Relaxed structures from a DFT study of the aqueous cleavage of the Ti-N bond of Ti(OH)3-NHTi(OH)3 (a cluster model of the oxidised surface of a nitride of Ti) by oxalic acid; 3 further explicit waters

They can include metastable forms and fragments. Learned potentials proposed many of the starting structures.

The reactants' complex (2 C, 15 H, 1 N, 13 O and 2 Ti atoms, singlet), relaxed in B3LYP-D4 in a continuum of water:
33
pbc="F F F"
O -1.783 1.718 0.313
Ti -0.333 2.542 -0.207
O -0.226 2.802 -2.02
O -0.025 4.111 0.641
N 1.107 1.236 0.396
Ti 1.609 -0.24 -0.926
O 2.86 0.487 -1.952
O 0.082 -0.512 -1.801
O 2.128 -1.693 0.044
O -1.08 -3.192 2.942
C -1.522 -2.011 3.301
O -2.154 -1.84 4.335
C -1.192 -0.81 2.394
O -2.105 -0.468 1.581
O -0.087 -0.268 2.566
O 2.208 2.622 -3.351
O -0.005 -3.376 0.645
O -1.914 -1.94 -0.758
H -1.919 0.84 0.843
H -0.822 2.33 -2.626
H -0.446 4.389 1.471
H 1.955 1.731 0.7
H 2.672 1.254 -2.58
H -0.689 -1.062 -1.479
H 3.04 -2.013 0.148
H -0.603 -3.216 2.023
H 0.708 0.76 1.236
H 1.332 2.769 -2.921
H 2.011 2.487 -4.291
H 0.792 -2.817 0.496
H -0.686 -3.004 0.041
H -2.718 -2.179 -1.242
H -2.197 -1.434 0.036

The products' complex (2 C, 15 H, 1 N, 13 O and 2 Ti atoms, singlet), relaxed in B3LYP-D4 in a continuum of water:
33
pbc="F F F"
O -2.137 2.938 1.584
Ti -1.468 1.264 1.26
O -2.363 0.074 0.27
O 0.114 0.853 2.045
N -2.448 0.526 3.075
Ti 1.863 -1.301 -0.674
O 1.146 -2.404 0.6
O 2.143 0.207 0.317
O 3.585 -1.718 -1.115
O 0.504 -0.205 -1.743
C -0.12 -0.726 -2.76
O -1.002 -0.184 -3.406
C 0.389 -2.163 -3.069
O -0.065 -2.815 -4.003
O 1.299 -2.531 -2.239
O 2.047 2.923 -0.194
O -1.611 -2.466 -0.018
O -0.468 1.925 -0.472
H -2.973 3.241 1.193
H -2.084 -0.878 0.117
H 0.871 0.541 1.486
H -3.466 0.635 3.036
H 1.432 -3.327 0.705
H 2.231 1.149 0.042
H -0.656 -2.501 0.212
H -2.127 1.023 3.911
H 0.352 2.457 -0.322
H 2.443 3.34 -0.976
H -2.261 -0.469 3.229
H 4.323 -1.251 -0.689
H -1.66 -2.785 -0.933
H -0.158 1.16 -1.028
H 2.326 3.47 0.558

An intermediate (2 C, 15 H, 1 N, 13 O and 2 Ti atoms, singlet), relaxed in B3LYP-D4 in a continuum of water:
33
pbc="F F F"
O -2.307 -0.028 -0.38
Ti -1.469 -0.696 -1.823
O -2.38 -0.406 -3.361
O -1.09 -2.434 -1.687
N 0.336 0.221 -2.002
Ti 1.832 0.291 -0.478
O 3.258 0.76 -1.499
O 1.997 -1.499 -0.428
O 1.179 2.397 -0.516
O 2.812 0.848 1.229
C 2.176 0.864 2.351
O 2.64 1.166 3.445
C 0.69 0.431 2.184
O -0.065 0.312 3.153
O 0.383 0.205 0.965
O -1.411 2.615 0.058
O -1.944 -1.329 1.957
O -0.062 -2.967 0.725
H -2.249 -0.48 0.509
H -3.034 0.303 -3.488
H -0.722 -2.775 -0.823
H 0.173 1.182 -2.327
H 3.712 1.613 -1.58
H 1.331 -2.078 0.017
H 1.686 2.965 0.085
H 0.81 -0.251 -2.782
H -0.717 -2.472 1.275
H -2.68 -1.643 2.505
H -1.787 1.719 -0.096
H 0.214 2.536 -0.284
H -1.411 -0.72 2.523
H 0.006 -3.855 1.108
H -1.905 3.203 -0.533

An intermediate (2 C, 15 H, 1 N, 13 O and 2 Ti atoms, singlet), relaxed in B3LYP-D4 in a continuum of water:
33
pbc="F F F"
O 0.595 -1.728 2.234
Ti 1.734 -0.38 1.884
O 2.281 -0.322 0.18
O 3.027 -0.282 3.155
N 0.527 1.237 1.967
Ti -1.369 1.074 0.927
O -1.69 -0.147 2.687
O -2.407 2.262 1.373
O -2.227 -0.282 -0.101
O -0.465 1.883 -0.647
C 0.432 1.939 -1.547
O 1.628 1.641 -1.439
C -0.058 2.473 -2.906
O -0.765 1.65 -3.635
O 0.222 3.608 -3.258
O 1.047 -2.024 -1.667
O -1.14 -0.609 -2.587
O -0.852 -2.672 0.263
H 0.067 -2.164 1.484
H 1.601 -1.499 -1.047
H 3.925 0.059 3.005
H 0.327 1.461 2.949
H -1.03 -0.871 2.764
H 2.1 0.473 -0.408
H -3.195 -0.325 -0.15
H -0.306 -1.089 -2.373
H -2.566 -0.564 2.738
H 1.658 -2.573 -2.181
H 1.035 2.046 1.588
H -0.909 0.709 -3.195
H -1.582 -0.483 -1.709
H -0.215 -2.617 -0.483
H -1.432 -1.884 0.135

A reactant or product on its own (2 C, 4 H, 7 O and 1 Ti atoms, singlet), relaxed in B3LYP-D4 in a continuum of water:
14
pbc="F F F"
O -0.257 -3.235 0.409
C 0.767 -2.594 0.434
O 1.952 -3.14 0.642
C 0.821 -1.055 0.227
O 1.905 -0.494 0.277
O -0.331 -0.512 0.017
Ti -0.884 1.315 -0.284
O -0.448 2.266 1.17
O -0.022 1.933 -1.726
O -2.658 1.27 -0.539
H 2.641 -2.442 0.622
H -1.052 2.607 1.852
H 0.707 2.575 -1.752
H -3.142 1.507 -1.348
